Relaxed structures: Fm-3m YSb(100) on I4/mcm CuAl2(211)

4 cells of YSb(100) on 2 of CuAl2(211), with [01-1] along [11-3]; the film is strained by +0.7% and −4.8% in the plane and +0.6% along its normal. The learned potential PET-MAD placed the film on the substrate, for up to three pairs of terminations. DFT then relaxed up to 6 Å on each side of the interface, with the rest of the substrate held and the rest of the film rigid, and the same atoms of each slab alone.

The interface (40 Al, 20 Cu, 16 Sb and 16 Y atoms), relaxed in r2SCAN+rVV10:
92
Lattice="3.5381 7.5546 0 -9.7322 0 0 0 0 35.84" pbc="T T F"
Cu -2.944 7.14 6.898
Cu 1.922 7.14 6.898
Al -4.053 3.017 7.27
Al 0.813 3.017 7.27
Al -8.951 0.107 7.351
Al -4.085 0.107 7.351
Al -6.763 5.007 7.458
Al -1.897 5.007 7.458
Al -6.51 1.858 7.675
Al -1.644 1.858 7.675
Cu -4.327 5.418 7.901
Cu 0.539 5.418 7.901
Cu -5.538 3.693 9.17
Cu -0.672 3.693 9.17
Al -3.153 7.131 9.393
Al 1.713 7.131 9.393
Al -4.322 1.485 9.694
Al 0.544 1.485 9.694
Al -3.124 4.081 9.812
Al 1.742 4.081 9.812
Al -5.64 6.038 10.066
Al -0.774 6.038 10.066
Cu -6.744 1.936 10.298
Cu -1.878 1.936 10.298
Cu -7.948 0.215 11.484
Cu -3.082 0.215 11.484
Al -5.523 3.683 11.698
Al -0.657 3.683 11.698
Al -3.171 5.612 11.991
Al 1.695 5.612 11.991
Al -5.53 0.647 12.097
Al -0.664 0.647 12.097
Al -8.018 2.596 12.427
Al -3.166 2.572 12.417
Cu -0.762 6.03 12.629
Cu -5.611 6.055 12.633
Cu -1.929 4.3 13.843
Cu -6.76 4.355 13.847
Al -3.047 0.194 14.026
Al -7.907 0.255 14.035
Al -0.661 2.138 14.341
Al -5.521 2.158 14.294
Al 0.521 4.739 14.398
Al -4.343 4.788 14.467
Al -2.043 6.657 14.791
Al 2.885 6.737 14.808
Cu -3.14 2.538 14.951
Cu -7.967 2.631 14.983
Cu -4.273 0.793 16.174
Cu -9.119 0.902 16.23
Al -2.033 4.315 16.385
Al -6.767 4.419 16.402
Al -6.676 1.234 16.602
Al 0.46 6.195 16.65
Al -1.856 1.352 16.811
Al -4.46 6.213 16.827
Al 0.382 3.269 16.999
Al -4.45 3.155 17.066
Cu -2.005 6.596 17.305
Cu 2.842 6.709 17.329
Sb -0.917 0.372 19.614
Y -7.801 1.271 19.597
Sb -4.893 2.252 19.65
Y -2.033 3.253 19.57
Sb 0.86 4.123 19.572
Y -5.994 5.044 19.626
Sb -3.112 6.062 19.587
Y -0.197 7.029 19.657
Y -0.91 0.354 22.711
Sb -7.761 1.3 22.707
Y -4.883 2.252 22.721
Sb -2.01 3.188 22.703
Y 0.857 4.122 22.701
Sb -5.998 5.081 22.718
Y -3.118 6.024 22.713
Sb -0.247 6.96 22.729
Sb -0.907 0.353 25.775
Sb -4.888 2.242 25.775
Sb 0.862 4.13 25.775
Sb -3.119 6.019 25.775
Y -7.761 1.295 25.857
Y -2.011 3.183 25.857
Y -5.992 5.072 25.857
Y -0.242 6.961 25.857
Y -0.908 0.352 28.774
Y -4.89 2.241 28.774
Y 0.861 4.13 28.774
Y -3.12 6.018 28.774
Sb -7.765 1.298 29.057
Sb -2.014 3.186 29.057
Sb -5.996 5.075 29.057
Sb -0.245 6.964 29.057

The slab of I4/mcm CuAl2(211) alone (40 Al and 20 Cu atoms), relaxed in r2SCAN+rVV10:
60
Lattice="3.5381 7.5546 0 -9.7322 0 0 0 0 24" pbc="T T F"
Cu -2.944 7.14 6.846
Cu 1.922 7.14 6.846
Al -4.053 3.017 7.218
Al 0.813 3.017 7.218
Al -8.951 0.107 7.299
Al -4.085 0.107 7.299
Al -6.763 5.007 7.406
Al -1.897 5.007 7.406
Al -6.51 1.858 7.623
Al -1.644 1.858 7.623
Cu -4.327 5.418 7.849
Cu 0.539 5.418 7.849
Cu -5.538 3.693 9.118
Cu -0.672 3.693 9.118
Al -3.153 7.131 9.341
Al 1.713 7.131 9.341
Al -4.322 1.485 9.641
Al 0.544 1.485 9.641
Al -3.124 4.081 9.76
Al 1.742 4.081 9.76
Al -5.64 6.038 10.014
Al -0.774 6.038 10.014
Cu -6.744 1.936 10.246
Cu -1.878 1.936 10.246
Cu -7.948 0.215 11.431
Cu -3.082 0.215 11.431
Al -5.523 3.683 11.646
Al -0.657 3.683 11.646
Al -3.171 5.612 11.939
Al 1.695 5.612 11.939
Al -5.53 0.647 12.044
Al -0.664 0.647 12.044
Al -8.013 2.599 12.38
Al -3.147 2.599 12.379
Cu -5.613 6.05 12.579
Cu -0.747 6.05 12.579
Cu -6.795 4.354 13.802
Cu -1.929 4.354 13.802
Al -7.921 0.256 13.999
Al -3.055 0.256 13.999
Al -5.562 2.162 14.268
Al -0.696 2.162 14.268
Al -4.349 4.823 14.386
Al 0.517 4.823 14.386
Al -1.999 6.727 14.692
Al 2.868 6.727 14.692
Cu -7.994 2.601 14.93
Cu -3.128 2.601 14.929
Cu -9.199 0.896 16.203
Cu -4.333 0.896 16.203
Al -6.994 4.454 16.429
Al -2.127 4.453 16.429
Al -6.759 1.332 16.679
Al -1.893 1.333 16.68
Al -4.544 6.217 16.73
Al 0.322 6.216 16.73
Al -4.612 3.316 16.815
Al 0.255 3.315 16.815
Cu -2.154 6.734 17.175
Cu 2.712 6.734 17.175

The strained slab of Fm-3m YSb(100) alone (16 Sb and 16 Y atoms), relaxed in r2SCAN+rVV10:
32
Lattice="3.5381 7.5546 0 -9.7322 0 0 0 0 23.04" pbc="T T F"
Sb -0.921 0.334 6.731
Sb -4.902 2.223 6.731
Sb 0.849 4.112 6.731
Sb -3.133 6 6.731
Y -7.777 1.278 6.983
Y -2.026 3.167 6.983
Y -6.008 5.056 6.983
Y -0.258 6.944 6.983
Y -0.919 0.332 9.908
Y -4.9 2.22 9.908
Y 0.85 4.109 9.908
Y -3.131 5.998 9.909
Sb -7.776 1.276 10.008
Sb -2.025 3.165 10.008
Sb -6.007 5.053 10.008
Sb -0.256 6.942 10.008
Sb -0.917 0.327 13.026
Sb -4.899 2.216 13.026
Sb 0.852 4.105 13.026
Sb -3.13 5.993 13.026
Y -7.772 1.269 13.108
Y -2.022 3.158 13.108
Y -6.003 5.046 13.108
Y -0.252 6.935 13.108
Y -0.919 0.327 16.025
Y -4.9 2.216 16.025
Y 0.85 4.104 16.025
Y -3.131 5.993 16.025
Sb -7.776 1.272 16.308
Sb -2.025 3.161 16.308
Sb -6.006 5.049 16.308
Sb -0.256 6.938 16.308
